Relaxed crystal structures

Fe2Ga3 (I4/mmm), relaxed in r2SCAN:
{"group": "I4/mmm", "cell": {"a": 3.2, "c": 13.2}, "sites": [["Fe", "4e", 0, 0, 0.4051], ["Ga", "2a", 0, 0, 0], ["Ga", "4e", 0, 0, 0.196]]}

Fe2Al3 (I4/mmm), relaxed in PBEsol:
{"group": "I4/mmm", "cell": {"a": 2.914, "c": 14.234}, "sites": [["Fe", "4e", 0, 0, 0.3992], ["Al", "2a", 0, 0, 0], ["Al", "4e", 0, 0, 0.188]]}

Mn2Ir (P4/mmm), relaxed in r2SCAN:
{"group": "P4/mmm", "cell": {"a": 3.84, "c": 11.319}, "sites": [["Ir", "1a", 0, 0, 0], ["Ir", "1c", 0.5, 0.5, 0], ["Ir", "2g", 0, 0, 0.3323], ["Mn", "2h", 0.5, 0.5, 0.3305], ["Mn", "4i", 0, 0.5, 0.1601], ["Mn", "2e", 0, 0.5, 0.5]]}
